Relaxed point defects in Ca2BiI (P63/mmc)

Each is one defect in a periodic cell, named by the atoms that it adds and removes. Nearby atoms may have rearranged, and its site needn't be the most stable one. Unless it was free, the lattice is the bulk crystal's, which may come from another functional.

One interstitial H atom (Bi14Ca28HI14, charge +1), relaxed in r2SCAN+rVV10:
57
Lattice="-9.2699 -8.028 0 -11.5873 4.014 0 0 0 -15.1589" pbc="T T T"
Ca -13.931 -5.401 -13.571
Ca -16.164 -1.359 -13.603
Ca -2.281 -1.403 -13.601
Ca -6.898 -1.336 -13.597
Ca -9.237 2.708 -13.597
Ca -9.132 -5.354 -13.499
Ca -11.457 -1.269 -13.488
I -11.549 -6.676 -11.453
I -18.485 -2.691 -11.415
I -13.842 -2.696 -11.431
I -9.22 -2.684 -11.411
I -4.585 -2.692 -11.434
I -11.546 1.346 -11.417
I -6.917 1.338 -11.425
Ca -9.25 -5.358 -9.198
Ca -13.873 -5.344 -9.212
Ca -16.19 -1.337 -9.211
Ca -11.569 -1.342 -9.198
Ca -6.911 -1.339 -9.21
Ca -2.299 -1.329 -9.219
Ca -9.231 2.671 -9.209
Bi -16.191 -4.013 -7.623
Bi -11.559 -4.015 -7.616
Bi -6.925 -4.019 -7.626
Bi -13.878 0.01 -7.627
Bi -9.238 -0.01 -7.635
Bi -4.606 0.005 -7.623
Bi -11.557 4.002 -7.632
Ca -11.548 -6.697 -6.051
Ca -13.875 -2.668 -6.052
Ca -18.516 -2.685 -6.041
Ca -9.238 -2.68 -6.036
Ca -4.611 -2.675 -6.044
Ca -11.547 1.328 -6.041
Ca -6.933 1.335 -6.045
I -13.875 -5.369 -3.835
I -9.266 -5.346 -3.794
I -2.283 -1.366 -3.832
I -16.195 -1.342 -3.837
I -11.55 -1.349 -3.823
I -6.904 -1.341 -3.83
I -9.241 2.676 -3.822
Ca -11.611 -6.782 -1.753
Ca -13.953 -2.718 -1.766
Ca -18.508 -2.681 -1.656
Ca -9.153 -2.607 -1.687
Ca -11.534 1.333 -1.664
Ca -6.907 1.316 -1.656
Ca -4.554 -2.729 -1.633
H -10.56 -5.601 -0.104
Bi -16.182 -4.028 -0.06
Bi -11.567 -3.956 -0.052
Bi -4.577 -0.025 -0.051
Bi -9.278 -7.997 -0.045
Bi -6.911 -4.018 -0.043
Bi -13.785 -0.116 -0.049
Bi -9.225 0.023 -0.03

One interstitial H atom (Bi14Ca28HI14, atomic moments summing to 0.6 μB), relaxed in r2SCAN+rVV10:
57
Lattice="-9.2699 -8.028 0 -11.5873 4.014 0 0 0 -15.1589" pbc="T T T"
Bi -6.861 -4.014 -15.139
Bi -11.757 -3.93 -15.107
Bi -11.561 3.902 -15.136
Ca -9.281 -5.372 -13.712
Ca -13.981 -5.431 -13.553
Ca -16.17 -1.394 -13.58
Ca -2.33 -1.374 -13.584
Ca -6.902 -1.332 -13.611
Ca -9.213 2.597 -13.609
Ca -11.523 -1.25 -13.543
I -11.563 -6.694 -11.419
I -18.503 -2.707 -11.415
I -13.874 -2.693 -11.392
I -9.235 -2.676 -11.412
I -4.596 -2.681 -11.4
I -11.554 1.315 -11.389
I -6.937 1.315 -11.399
Ca -13.858 -5.352 -9.203
Ca -9.233 -5.356 -9.229
Ca -6.932 -1.354 -9.207
Ca -16.188 -1.35 -9.213
Ca -11.548 -1.345 -9.199
Ca -2.291 -1.341 -9.206
Ca -9.241 2.687 -9.204
Bi -20.831 -4.016 -7.622
Bi -16.181 -4.025 -7.611
Bi -11.54 -4.023 -7.615
Bi -6.916 -4.026 -7.623
Bi -13.873 -0.004 -7.613
Bi -9.236 0.003 -7.61
Bi -4.613 -0.004 -7.622
Ca -11.562 -6.704 -6.024
Ca -18.503 -2.69 -6.029
Ca -13.858 -2.686 -6.028
Ca -9.224 -2.678 -6.024
Ca -4.604 -2.678 -6.02
Ca -11.559 1.338 -6.018
Ca -6.918 1.332 -6.011
I -9.229 -5.376 -3.9
I -13.867 -5.355 -3.824
I -11.571 -1.369 -3.818
I -6.922 -1.361 -3.818
I -16.216 -1.337 -3.83
I -2.277 -1.34 -3.815
I -9.254 2.668 -3.818
Ca -13.979 -2.651 -1.72
Ca -6.922 1.304 -1.658
Ca -11.446 -6.632 -1.566
Ca -9.275 -2.872 -1.567
Ca -18.611 -2.666 -1.584
Ca -4.598 -2.68 -1.639
Ca -11.553 1.277 -1.645
H -9.839 -5.103 -0.797
Bi -16.216 -4.039 -0.073
Bi -9.224 -0.074 -0.083
Bi -4.58 0.001 -0.07
Bi -13.871 -0.04 -0.035
